Relaxed structures from a DFT study of PF3 adsorbed on Ni/Si-terminated NiSi(111) precovered with 13.0 Si per nm²

They can include metastable forms and reference structures, such as a clean host or a free molecule. Learned potentials proposed many of the starting structures, and made any amorphous part.

A slab (Ni56Si84), relaxed in rev-vdW-DF2 with the first 68 atoms held:
140
Lattice="12.7812 0 0 -2.3901 12.0786 0 0 0 25" pbc="T T F"
Si 12.391 1.375 6
Si 5.402 4.395 6
Si 11.195 7.415 6
Si 4.207 10.434 6
Ni 7.761 0.351 6.214
Ni 0.773 3.371 6.214
Ni 6.566 6.391 6.214
Ni -0.422 9.41 6.214
Si 2.795 2.331 6.349
Si 8.588 5.351 6.349
Si 1.6 8.37 6.349
Si 7.393 11.39 6.349
Si 8.068 2.721 6.425
Si 1.08 5.741 6.425
Si 6.873 8.76 6.425
Si -0.115 11.78 6.425
Ni 10.09 1.681 6.56
Ni 3.102 4.701 6.56
Ni 8.895 7.721 6.56
Ni 1.907 10.74 6.56
Si 5.46 0.657 6.774
Si 11.253 3.677 6.774
Si 4.265 6.697 6.774
Si 10.058 9.716 6.774
Ni 4.741 2.824 7.511
Ni 10.534 5.844 7.511
Ni 3.546 8.863 7.511
Ni 9.339 11.883 7.511
Ni 1.213 1.257 7.78
Ni 7.007 4.277 7.78
Ni 0.018 7.296 7.78
Ni 5.811 10.316 7.78
Si 7.483 0.404 8.517
Si 0.494 3.424 8.517
Si 6.288 6.443 8.517
Si -0.701 9.463 8.517
Ni 8.646 2.4 8.731
Ni 1.658 5.42 8.731
Ni 7.451 8.439 8.731
Ni 0.463 11.459 8.731
Si 10.668 1.36 8.866
Si 3.16 1.75 8.942
Si 3.68 4.379 8.866
Si 8.953 4.77 8.942
Si 9.473 7.399 8.866
Si 1.965 7.789 8.942
Si 2.485 10.419 8.866
Si 7.758 10.809 8.942
Ni 5.182 0.71 9.077
Ni 10.975 3.73 9.077
Ni 3.987 6.749 9.077
Ni 9.78 9.769 9.077
Si 6.345 2.706 9.291
Si -0.643 5.725 9.291
Si 5.15 8.745 9.291
Si -1.838 11.765 9.291
Ni -0.167 1.853 10.028
Ni 5.627 4.873 10.028
Ni -1.362 7.892 10.028
Ni 4.432 10.912 10.028
Ni 9.087 0.286 10.296
Ni 2.099 3.305 10.296
Ni 7.892 6.325 10.296
Ni 0.903 9.345 10.296
Si 8.368 2.453 11.033
Si 1.38 5.472 11.033
Si 7.173 8.492 11.033
Si 0.185 11.512 11.033
Ni 8.328 10.506 11.223
Ni 3.727 1.461 11.283
Ni 9.514 4.469 11.273
Ni 2.513 7.503 11.273
Si 5.753 0.401 11.381
Si 11.523 3.395 11.368
Si 4.518 6.411 11.362
Si 10.339 9.425 11.38
Si 2.862 9.842 11.432
Si 11.025 0.784 11.475
Si 4.047 3.795 11.498
Si 9.867 6.787 11.477
Ni -0.927 5.747 11.624
Ni 4.867 8.774 11.612
Ni -2.143 11.806 11.59
Ni 6.061 2.758 11.655
Si 1.445 1.726 11.786
Si 7.232 4.756 11.766
Si 0.227 7.773 11.829
Si 6.032 10.78 11.766
Ni 0.667 3.914 12.549
Ni 6.45 6.924 12.522
Ni 7.681 0.857 12.566
Ni -0.536 9.944 12.554
Ni 8.782 8.325 12.704
Ni 9.929 2.322 12.8
Ni 2.943 5.336 12.802
Ni 1.798 11.385 12.754
Si 8.047 10.423 13.525
Si 2.181 7.387 13.649
Si 3.417 1.314 13.678
Si 9.128 4.346 13.656
Ni 3.363 9.388 13.747
Ni 11.517 0.462 13.87
Si 11.847 2.831 13.927
Si 4.822 5.878 13.925
Si -1.509 11.494 13.863
Ni 1.079 1.697 14.039
Si 6.74 2.414 13.984
Ni 4.527 3.431 13.988
Ni 6.807 4.726 13.996
Ni 10.281 6.435 14.006
Si 5.475 8.441 14.011
Ni 5.756 10.73 14.023
Si 3.699 11.723 13.986
Si -0.311 5.458 14.078
Ni -0.132 7.842 14.119
Si 10.549 8.846 14.134
Si 7.946 6.826 14.236
Si 2.183 3.804 14.323
Si 1.045 9.902 14.259
Si 9.219 0.764 14.355
Si 9.458 10.799 15.529
Si 7.07 10.07 15.789
Si 4.23 2.197 15.948
Si 2.158 0.904 15.952
Si 12.453 1.232 16.003
Si 7.828 4.061 15.983
Si 9.978 5.137 15.956
Si 1.174 7.224 16.025
Si 3.189 8.602 15.95
Si 7.885 1.701 16.087
Si 5.41 4.532 16.072
Si 1.055 4.872 16.112
Si 5.037 7.014 16.087
Si 5.85 0.458 16.204
Si 11.822 3.66 16.178
Si 9.859 7.51 16.332
Si 7.365 7.786 16.339
Si -0.716 8.613 16.363
Si 0.506 10.725 16.417
Si 2.706 10.563 17.377

A slab (Ni56Si84), relaxed in rev-vdW-DF2 with the first 68 atoms held:
140
Lattice="12.7812 0 0 -2.3901 12.0786 0 0 0 25" pbc="T T F"
Si 12.391 1.375 6
Si 5.402 4.395 6
Si 11.195 7.415 6
Si 4.207 10.434 6
Ni 7.761 0.351 6.214
Ni 0.773 3.371 6.214
Ni 6.566 6.391 6.214
Ni -0.422 9.41 6.214
Si 2.795 2.331 6.349
Si 8.588 5.351 6.349
Si 1.6 8.37 6.349
Si 7.393 11.39 6.349
Si 8.068 2.721 6.425
Si 1.08 5.741 6.425
Si 6.873 8.76 6.425
Si -0.115 11.78 6.425
Ni 10.09 1.681 6.56
Ni 3.102 4.701 6.56
Ni 8.895 7.721 6.56
Ni 1.907 10.74 6.56
Si 5.46 0.657 6.774
Si 11.253 3.677 6.774
Si 4.265 6.697 6.774
Si 10.058 9.716 6.774
Ni 4.741 2.824 7.511
Ni 10.534 5.844 7.511
Ni 3.546 8.863 7.511
Ni 9.339 11.883 7.511
Ni 1.213 1.257 7.78
Ni 7.007 4.277 7.78
Ni 0.018 7.296 7.78
Ni 5.811 10.316 7.78
Si 7.483 0.404 8.517
Si 0.494 3.424 8.517
Si 6.288 6.443 8.517
Si -0.701 9.463 8.517
Ni 8.646 2.4 8.731
Ni 1.658 5.42 8.731
Ni 7.451 8.439 8.731
Ni 0.463 11.459 8.731
Si 10.668 1.36 8.866
Si 3.16 1.75 8.942
Si 3.68 4.379 8.866
Si 8.953 4.77 8.942
Si 9.473 7.399 8.866
Si 1.965 7.789 8.942
Si 2.485 10.419 8.866
Si 7.758 10.809 8.942
Ni 5.182 0.71 9.077
Ni 10.975 3.73 9.077
Ni 3.987 6.749 9.077
Ni 9.78 9.769 9.077
Si 6.345 2.706 9.291
Si -0.643 5.725 9.291
Si 5.15 8.745 9.291
Si -1.838 11.765 9.291
Ni -0.167 1.853 10.028
Ni 5.627 4.873 10.028
Ni -1.362 7.892 10.028
Ni 4.432 10.912 10.028
Ni 9.087 0.286 10.296
Ni 2.099 3.305 10.296
Ni 7.892 6.325 10.296
Ni 0.903 9.345 10.296
Si 8.368 2.453 11.033
Si 1.38 5.472 11.033
Si 7.173 8.492 11.033
Si 0.185 11.512 11.033
Ni 3.725 1.47 11.289
Ni 9.525 4.468 11.253
Ni 2.505 7.505 11.28
Ni 8.328 10.511 11.252
Si 5.75 0.407 11.354
Si 11.542 3.4 11.363
Si 4.505 6.419 11.355
Si 10.326 9.429 11.377
Si 11.044 0.771 11.486
Si 4.048 3.795 11.501
Si 9.854 6.797 11.476
Si 2.852 9.841 11.468
Ni -0.944 5.746 11.618
Ni 4.856 8.786 11.641
Ni -2.12 11.808 11.63
Ni 6.063 2.753 11.664
Si 7.251 4.727 11.745
Si 1.447 1.74 11.799
Si 0.227 7.765 11.83
Si 6.039 10.774 11.753
Ni 7.715 0.859 12.534
Ni 6.459 6.886 12.481
Ni -0.528 9.917 12.516
Ni 0.69 3.935 12.563
Ni 8.74 8.327 12.707
Ni 9.965 2.316 12.791
Ni 2.943 5.344 12.801
Ni 1.773 11.405 12.752
Si 9.176 4.348 13.632
Si 7.974 10.433 13.573
Si 3.371 1.304 13.703
Si 2.183 7.382 13.668
Ni 11.541 0.435 13.943
Si 11.87 2.831 13.887
Si 4.87 5.77 13.875
Ni 3.381 9.433 13.883
Si 3.689 11.823 13.859
Ni 1.086 1.713 14.05
Ni 4.533 3.376 13.965
Ni 6.843 4.612 13.974
Si -0.33 5.458 14.046
Ni 10.245 6.479 13.98
Si 5.567 8.385 13.988
Ni 5.691 10.701 14.012
Si -1.486 11.435 13.956
Si 6.785 2.28 14.076
Ni -0.144 7.815 14.131
Si 10.537 8.863 14.086
Si 7.921 6.765 14.21
Si 9.215 0.781 14.343
Si 1.068 9.885 14.269
Si 2.157 3.877 14.385
Si 9.425 10.711 15.556
Si 7.887 3.954 15.932
Si 9.964 5.16 15.945
Si 3.157 8.283 15.902
Si 6.914 10.04 15.889
Si 12.367 1.419 16.02
Si 4.232 2.231 15.964
Si 11.955 3.895 16.046
Si 1.072 7.088 16.017
Si 4.366 10.435 16.043
Si -0.234 10.819 16.009
Si 6.069 0.704 16.07
Si 2.076 1.141 16.064
Si 5.467 4.413 16.057
Si 5.025 6.811 16.055
Si 9.769 7.518 16.29
Si 7.267 7.733 16.286
Si 8.229 1.647 16.355
Si -0.793 8.514 16.405
Si 1.35 4.754 16.52

A slab (Ni56Si84), relaxed in rev-vdW-DF2 with the first 68 atoms held:
140
Lattice="12.7812 0 0 -2.3901 12.0786 0 0 0 25" pbc="T T F"
Si 12.391 1.375 6
Si 5.402 4.395 6
Si 11.195 7.415 6
Si 4.207 10.434 6
Ni 7.761 0.351 6.214
Ni 0.773 3.371 6.214
Ni 6.566 6.391 6.214
Ni -0.422 9.41 6.214
Si 2.795 2.331 6.349
Si 8.588 5.351 6.349
Si 1.6 8.37 6.349
Si 7.393 11.39 6.349
Si 8.068 2.721 6.425
Si 1.08 5.741 6.425
Si 6.873 8.76 6.425
Si -0.115 11.78 6.425
Ni 10.09 1.681 6.56
Ni 3.102 4.701 6.56
Ni 8.895 7.721 6.56
Ni 1.907 10.74 6.56
Si 5.46 0.657 6.774
Si 11.253 3.677 6.774
Si 4.265 6.697 6.774
Si 10.058 9.716 6.774
Ni 4.741 2.824 7.511
Ni 10.534 5.844 7.511
Ni 3.546 8.863 7.511
Ni 9.339 11.883 7.511
Ni 1.213 1.257 7.78
Ni 7.007 4.277 7.78
Ni 0.018 7.296 7.78
Ni 5.811 10.316 7.78
Si 7.483 0.404 8.517
Si 0.494 3.424 8.517
Si 6.288 6.443 8.517
Si -0.701 9.463 8.517
Ni 8.646 2.4 8.731
Ni 1.658 5.42 8.731
Ni 7.451 8.439 8.731
Ni 0.463 11.459 8.731
Si 10.668 1.36 8.866
Si 3.16 1.75 8.942
Si 3.68 4.379 8.866
Si 8.953 4.77 8.942
Si 9.473 7.399 8.866
Si 1.965 7.789 8.942
Si 2.485 10.419 8.866
Si 7.758 10.809 8.942
Ni 5.182 0.71 9.077
Ni 10.975 3.73 9.077
Ni 3.987 6.749 9.077
Ni 9.78 9.769 9.077
Si 6.345 2.706 9.291
Si -0.643 5.725 9.291
Si 5.15 8.745 9.291
Si -1.838 11.765 9.291
Ni -0.167 1.853 10.028
Ni 5.627 4.873 10.028
Ni -1.362 7.892 10.028
Ni 4.432 10.912 10.028
Ni 9.087 0.286 10.296
Ni 2.099 3.305 10.296
Ni 7.892 6.325 10.296
Ni 0.903 9.345 10.296
Si 8.368 2.453 11.033
Si 1.38 5.472 11.033
Si 7.173 8.492 11.033
Si 0.185 11.512 11.033
Ni 8.329 10.505 11.222
Ni 3.727 1.461 11.283
Ni 9.514 4.469 11.272
Ni 2.513 7.503 11.273
Si 5.753 0.402 11.381
Si 11.523 3.394 11.368
Si 4.518 6.411 11.362
Si 10.34 9.425 11.38
Si 2.862 9.842 11.433
Si 11.025 0.784 11.474
Si 4.047 3.796 11.498
Si 9.867 6.787 11.477
Ni -0.927 5.746 11.623
Ni 4.866 8.774 11.612
Ni -2.143 11.806 11.59
Ni 6.061 2.758 11.655
Si 1.445 1.726 11.786
Si 7.232 4.756 11.765
Si 0.227 7.774 11.83
Si 6.033 10.78 11.767
Ni 0.665 3.913 12.549
Ni 6.45 6.924 12.522
Ni 7.683 0.857 12.566
Ni -0.535 9.944 12.554
Ni 8.783 8.325 12.704
Ni 9.93 2.321 12.801
Ni 2.943 5.336 12.803
Ni 1.799 11.386 12.754
Si 8.047 10.422 13.525
Si 2.181 7.389 13.649
Si 3.418 1.314 13.678
Si 9.128 4.346 13.653
Ni 3.364 9.39 13.747
Ni 11.517 0.461 13.87
Si 11.846 2.831 13.931
Si 4.822 5.877 13.926
Si -1.509 11.494 13.863
Ni 1.079 1.697 14.04
Si 6.744 2.413 13.986
Ni 4.528 3.43 13.988
Ni 6.807 4.724 13.995
Ni 10.279 6.435 14.004
Si 5.475 8.44 14.011
Ni 5.756 10.73 14.023
Si 3.701 11.725 13.983
Si -0.316 5.462 14.069
Ni -0.131 7.846 14.121
Si 10.549 8.847 14.135
Si 7.945 6.826 14.235
Si 2.184 3.802 14.322
Si 1.048 9.904 14.26
Si 9.219 0.765 14.356
Si 9.458 10.798 15.529
Si 7.07 10.067 15.788
Si 4.229 2.198 15.949
Si 2.159 0.901 15.951
Si 12.455 1.226 16.003
Si 7.829 4.058 15.98
Si 9.979 5.133 15.953
Si 1.176 7.227 16.029
Si 3.192 8.602 15.95
Si 7.886 1.697 16.093
Si 5.411 4.531 16.072
Si 1.039 4.877 16.094
Si 5.037 7.012 16.088
Si 5.848 0.456 16.203
Si 11.819 3.65 16.187
Si 9.859 7.506 16.33
Si 7.365 7.783 16.339
Si -0.717 8.614 16.365
Si 0.508 10.723 16.419
Si 2.709 10.562 17.38

A slab (Ni56Si84), relaxed in rev-vdW-DF2 with the first 68 atoms held:
140
Lattice="12.7812 0 0 -2.3901 12.0786 0 0 0 25" pbc="T T F"
Si 12.391 1.375 6
Si 5.402 4.395 6
Si 11.195 7.415 6
Si 4.207 10.434 6
Ni 7.761 0.351 6.214
Ni 0.773 3.371 6.214
Ni 6.566 6.391 6.214
Ni -0.422 9.41 6.214
Si 2.795 2.331 6.349
Si 8.588 5.351 6.349
Si 1.6 8.37 6.349
Si 7.393 11.39 6.349
Si 8.068 2.721 6.425
Si 1.08 5.741 6.425
Si 6.873 8.76 6.425
Si -0.115 11.78 6.425
Ni 10.09 1.681 6.56
Ni 3.102 4.701 6.56
Ni 8.895 7.721 6.56
Ni 1.907 10.74 6.56
Si 5.46 0.657 6.774
Si 11.253 3.677 6.774
Si 4.265 6.697 6.774
Si 10.058 9.716 6.774
Ni 4.741 2.824 7.511
Ni 10.534 5.844 7.511
Ni 3.546 8.863 7.511
Ni 9.339 11.883 7.511
Ni 1.213 1.257 7.78
Ni 7.007 4.277 7.78
Ni 0.018 7.296 7.78
Ni 5.811 10.316 7.78
Si 7.483 0.404 8.517
Si 0.494 3.424 8.517
Si 6.288 6.443 8.517
Si -0.701 9.463 8.517
Ni 8.646 2.4 8.731
Ni 1.658 5.42 8.731
Ni 7.451 8.439 8.731
Ni 0.463 11.459 8.731
Si 10.668 1.36 8.866
Si 3.16 1.75 8.942
Si 3.68 4.379 8.866
Si 8.953 4.77 8.942
Si 9.473 7.399 8.866
Si 1.965 7.789 8.942
Si 2.485 10.419 8.866
Si 7.758 10.809 8.942
Ni 5.182 0.71 9.077
Ni 10.975 3.73 9.077
Ni 3.987 6.749 9.077
Ni 9.78 9.769 9.077
Si 6.345 2.706 9.291
Si -0.643 5.725 9.291
Si 5.15 8.745 9.291
Si -1.838 11.765 9.291
Ni -0.167 1.853 10.028
Ni 5.627 4.873 10.028
Ni -1.362 7.892 10.028
Ni 4.432 10.912 10.028
Ni 9.087 0.286 10.296
Ni 2.099 3.305 10.296
Ni 7.892 6.325 10.296
Ni 0.903 9.345 10.296
Si 8.368 2.453 11.033
Si 1.38 5.472 11.033
Si 7.173 8.492 11.033
Si 0.185 11.512 11.033
Ni 8.316 10.49 11.193
Ni 3.733 1.455 11.275
Ni 9.509 4.472 11.315
Ni 2.534 7.49 11.254
Si 5.745 0.383 11.369
Si 11.534 3.419 11.353
Si 4.547 6.42 11.351
Si 10.325 9.439 11.358
Si 11.056 0.776 11.452
Si 4.05 3.796 11.472
Si 9.832 6.823 11.506
Si 2.854 9.832 11.46
Ni 6.05 2.735 11.635
Ni 4.856 8.776 11.624
Ni -2.124 11.801 11.64
Ni -0.931 5.768 11.65
Si 1.462 1.711 11.767
Si 7.226 4.747 11.82
Si 0.264 7.749 11.75
Si 6.018 10.796 11.837
Ni 7.686 0.883 12.54
Ni 0.717 3.88 12.516
Ni -0.5 9.922 12.51
Ni 6.487 6.914 12.552
Ni 9.968 2.296 12.79
Ni 2.967 5.348 12.781
Ni 1.762 11.364 12.77
Ni 8.72 8.399 12.886
Si 8.08 10.649 13.435
Si 3.406 1.313 13.668
Si 9.146 4.246 13.72
Si 2.187 7.348 13.663
Ni 11.634 0.425 13.943
Si 11.873 2.821 13.865
Ni 4.509 3.436 13.879
Si 4.865 5.824 13.883
Ni 10.401 6.438 13.853
Si 5.297 8.377 13.941
Si 10.695 8.86 13.875
Ni 3.282 9.49 13.883
Si 3.669 11.851 13.887
Ni 1.087 1.701 14.009
Si 6.723 2.421 13.982
Si -0.183 5.369 14.037
Ni -0.126 7.722 13.974
Ni 6.847 4.691 14.109
Si -1.399 11.4 14.069
Si 8.083 6.704 14.249
Ni 5.711 10.722 14.185
Si 9.246 0.778 14.289
Si 2.186 3.836 14.33
Si 0.966 9.861 14.319
Si 7.352 9.125 15.042
Si 9.998 5.236 15.824
Si 6.233 1.037 15.935
Si 4.226 2.315 15.897
Si 0.875 7.074 15.936
Si 2.872 8.379 15.898
Si 8.766 11.328 15.942
Si 2.148 1.075 15.951
Si 11.233 7.419 16.013
Si 12.475 1.411 16.06
Si 11.87 3.776 16.071
Si 5.368 4.562 16.069
Si 4.759 6.952 16.073
Si 10.631 9.793 16.103
Si 4.217 10.685 16.123
Si 1.228 4.766 16.326
Si 7.651 5.531 16.29
Si -0.017 10.811 16.275
Si 6.323 11.98 16.414
Si 6.86 7.705 16.96

A slab (F3Ni56PSi84), relaxed in rev-vdW-DF2 with the first 68 atoms held:
144
Lattice="12.7812 0 0 -2.3901 12.0786 0 0 0 27.5" pbc="T T F"
Si 12.391 1.375 6
Si 5.402 4.395 6
Si 11.195 7.415 6
Si 4.207 10.434 6
Ni 7.761 0.351 6.214
Ni 0.773 3.371 6.214
Ni 6.566 6.391 6.214
Ni -0.422 9.41 6.214
Si 2.795 2.331 6.349
Si 8.588 5.351 6.349
Si 1.6 8.37 6.349
Si 7.393 11.39 6.349
Si 8.068 2.721 6.425
Si 1.08 5.741 6.425
Si 6.873 8.76 6.425
Si -0.115 11.78 6.425
Ni 10.09 1.681 6.56
Ni 3.102 4.701 6.56
Ni 8.895 7.721 6.56
Ni 1.907 10.74 6.56
Si 5.46 0.657 6.774
Si 11.253 3.677 6.774
Si 4.265 6.697 6.774
Si 10.058 9.716 6.774
Ni 4.741 2.824 7.511
Ni 10.534 5.844 7.511
Ni 3.546 8.863 7.511
Ni 9.339 11.883 7.511
Ni 1.213 1.257 7.78
Ni 7.007 4.277 7.78
Ni 0.018 7.296 7.78
Ni 5.811 10.316 7.78
Si 7.483 0.404 8.517
Si 0.494 3.424 8.517
Si 6.288 6.443 8.517
Si -0.701 9.463 8.517
Ni 8.646 2.4 8.731
Ni 1.658 5.42 8.731
Ni 7.451 8.439 8.731
Ni 0.463 11.459 8.731
Si 10.668 1.36 8.866
Si 3.16 1.75 8.942
Si 3.68 4.379 8.866
Si 8.953 4.77 8.942
Si 9.473 7.399 8.866
Si 1.965 7.789 8.942
Si 2.485 10.419 8.866
Si 7.758 10.809 8.942
Ni 5.182 0.71 9.077
Ni 10.975 3.73 9.077
Ni 3.987 6.749 9.077
Ni 9.78 9.769 9.077
Si 6.345 2.706 9.291
Si -0.643 5.725 9.291
Si 5.15 8.745 9.291
Si -1.838 11.765 9.291
Ni -0.167 1.853 10.028
Ni 5.627 4.873 10.028
Ni -1.362 7.892 10.028
Ni 4.432 10.912 10.028
Ni 9.087 0.286 10.296
Ni 2.099 3.305 10.296
Ni 7.892 6.325 10.296
Ni 0.903 9.345 10.296
Si 8.368 2.453 11.033
Si 1.38 5.472 11.033
Si 7.173 8.492 11.033
Si 0.185 11.512 11.033
Ni 3.722 1.469 11.285
Ni 9.522 4.468 11.258
Ni 2.507 7.5 11.28
Ni 8.323 10.513 11.252
Si 5.751 0.405 11.356
Si 11.545 3.405 11.359
Si 4.51 6.415 11.355
Si 10.323 9.432 11.376
Si 11.046 0.772 11.484
Si 4.042 3.799 11.496
Si 9.849 6.8 11.481
Si 2.854 9.838 11.472
Ni -0.946 5.752 11.62
Ni 4.854 8.778 11.632
Ni -2.118 11.808 11.625
Ni 6.057 2.753 11.662
Si 1.443 1.744 11.797
Si 7.252 4.729 11.761
Si 0.23 7.764 11.827
Si 6.032 10.773 11.767
Ni 7.711 0.862 12.545
Ni 6.462 6.885 12.478
Ni -0.526 9.916 12.515
Ni 0.692 3.941 12.563
Ni 8.735 8.336 12.714
Ni 9.97 2.327 12.782
Ni 2.948 5.35 12.802
Ni 1.774 11.411 12.75
Si 9.177 4.345 13.647
Si 7.964 10.442 13.585
Si 3.373 1.319 13.694
Si 2.189 7.382 13.674
Ni 11.555 0.442 13.931
Si 11.871 2.839 13.885
Si 4.875 5.792 13.886
Ni 3.394 9.424 13.892
Si -1.468 11.453 13.947
Si 3.691 11.81 13.867
Ni 1.09 1.725 14.048
Si 6.707 2.311 14.012
Ni 4.521 3.402 13.953
Ni 6.849 4.633 14.001
Si -0.337 5.459 14.044
Ni 10.239 6.481 13.994
Si 5.598 8.403 13.979
Ni 5.705 10.715 14.045
Ni -0.138 7.811 14.13
Si 10.561 8.854 14.055
Si 7.915 6.799 14.23
Si 9.228 0.795 14.321
Si 1.074 9.885 14.264
Si 2.151 3.893 14.389
Si 9.482 10.646 15.493
Si 3.158 8.257 15.907
Si 12.373 1.429 16.008
Si 4.234 2.253 15.96
Si 7.897 3.931 15.954
Si 9.957 5.161 15.966
Si 1.064 7.094 16.031
Si 6.891 10.163 15.985
Si 4.311 10.42 16.046
Si -0.225 10.825 16.003
Si 6.045 0.705 16.064
Si 2.079 1.151 16.066
Si 11.957 3.904 16.052
Si 5.477 4.415 16.074
Si 5.037 6.812 16.076
Si 8.221 1.608 16.323
Si 9.744 7.518 16.307
Si 7.242 7.814 16.282
Si -0.811 8.52 16.392
Si 1.352 4.761 16.527
P 7.096 12.07 17.915
F 8.146 11.06 18.63
F 10.087 1.241 18.741
F 5.863 11.711 18.86

A slab (F3Ni56PSi84), relaxed in rev-vdW-DF2 with the first 68 atoms held:
144
Lattice="12.7812 0 0 -2.3901 12.0786 0 0 0 27.5" pbc="T T F"
Si 12.391 1.375 6
Si 5.402 4.395 6
Si 11.195 7.415 6
Si 4.207 10.434 6
Ni 7.761 0.351 6.214
Ni 0.773 3.371 6.214
Ni 6.566 6.391 6.214
Ni -0.422 9.41 6.214
Si 2.795 2.331 6.349
Si 8.588 5.351 6.349
Si 1.6 8.37 6.349
Si 7.393 11.39 6.349
Si 8.068 2.721 6.425
Si 1.08 5.741 6.425
Si 6.873 8.76 6.425
Si -0.115 11.78 6.425
Ni 10.09 1.681 6.56
Ni 3.102 4.701 6.56
Ni 8.895 7.721 6.56
Ni 1.907 10.74 6.56
Si 5.46 0.657 6.774
Si 11.253 3.677 6.774
Si 4.265 6.697 6.774
Si 10.058 9.716 6.774
Ni 4.741 2.824 7.511
Ni 10.534 5.844 7.511
Ni 3.546 8.863 7.511
Ni 9.339 11.883 7.511
Ni 1.213 1.257 7.78
Ni 7.007 4.277 7.78
Ni 0.018 7.296 7.78
Ni 5.811 10.316 7.78
Si 7.483 0.404 8.517
Si 0.494 3.424 8.517
Si 6.288 6.443 8.517
Si -0.701 9.463 8.517
Ni 8.646 2.4 8.731
Ni 1.658 5.42 8.731
Ni 7.451 8.439 8.731
Ni 0.463 11.459 8.731
Si 10.668 1.36 8.866
Si 3.16 1.75 8.942
Si 3.68 4.379 8.866
Si 8.953 4.77 8.942
Si 9.473 7.399 8.866
Si 1.965 7.789 8.942
Si 2.485 10.419 8.866
Si 7.758 10.809 8.942
Ni 5.182 0.71 9.077
Ni 10.975 3.73 9.077
Ni 3.987 6.749 9.077
Ni 9.78 9.769 9.077
Si 6.345 2.706 9.291
Si -0.643 5.725 9.291
Si 5.15 8.745 9.291
Si -1.838 11.765 9.291
Ni -0.167 1.853 10.028
Ni 5.627 4.873 10.028
Ni -1.362 7.892 10.028
Ni 4.432 10.912 10.028
Ni 9.087 0.286 10.296
Ni 2.099 3.305 10.296
Ni 7.892 6.325 10.296
Ni 0.903 9.345 10.296
Si 8.368 2.453 11.033
Si 1.38 5.472 11.033
Si 7.173 8.492 11.033
Si 0.185 11.512 11.033
Ni 3.725 1.469 11.292
Ni 9.525 4.466 11.253
Ni 2.506 7.504 11.278
Ni 8.326 10.512 11.251
Si 5.752 0.407 11.356
Si 11.542 3.399 11.362
Si 4.506 6.418 11.354
Si 10.325 9.43 11.375
Si 11.043 0.772 11.489
Si 4.047 3.795 11.501
Si 9.856 6.794 11.472
Si 2.853 9.839 11.47
Ni -0.943 5.746 11.617
Ni 4.856 8.785 11.642
Ni -2.121 11.807 11.626
Ni 6.064 2.754 11.67
Si 7.252 4.728 11.743
Si 1.445 1.74 11.799
Si 0.23 7.763 11.829
Si 6.035 10.776 11.756
Ni 7.713 0.861 12.541
Ni 6.458 6.888 12.484
Ni -0.526 9.916 12.515
Ni 0.69 3.935 12.562
Ni 8.739 8.322 12.699
Ni 9.966 2.32 12.792
Ni 2.942 5.345 12.801
Ni 1.774 11.404 12.753
Si 9.174 4.351 13.636
Si 7.971 10.432 13.57
Si 3.37 1.305 13.702
Si 2.184 7.385 13.668
Si 11.869 2.835 13.887
Si 4.866 5.777 13.875
Ni 3.379 9.436 13.887
Si -1.478 11.442 13.95
Si 3.686 11.827 13.871
Ni 11.543 0.435 13.958
Ni 4.531 3.38 13.967
Ni 6.84 4.624 13.968
Si -0.33 5.46 14.045
Ni 10.244 6.483 13.98
Si 5.563 8.388 13.99
Ni 5.689 10.704 14.017
Ni 1.086 1.715 14.051
Si 6.774 2.289 14.075
Ni -0.141 7.814 14.133
Si 10.548 8.858 14.065
Si 7.922 6.771 14.21
Si 9.219 0.781 14.342
Si 1.065 9.889 14.273
Si 2.156 3.879 14.387
Si 9.45 10.662 15.521
Si 7.876 3.998 15.935
Si 9.973 5.167 15.948
Si 3.157 8.289 15.909
Si 6.927 10.026 15.882
Si 12.369 1.427 16.018
Si 4.226 2.233 15.965
Si 11.962 3.902 16.049
Si 1.076 7.092 16.023
Si -0.241 10.822 16.011
Si 6.047 0.691 16.085
Si 2.072 1.145 16.072
Si 5.454 4.418 16.055
Si 5.022 6.816 16.056
Si 4.372 10.431 16.058
Si 8.181 1.689 16.297
Si 9.775 7.525 16.289
Si 7.271 7.723 16.292
Si -0.789 8.517 16.408
Si 1.358 4.759 16.523
P 10.18 0.434 18.248
F 8.936 11.7 19.024
F 10.346 1.801 19.064
F 6.568 11.916 19.093
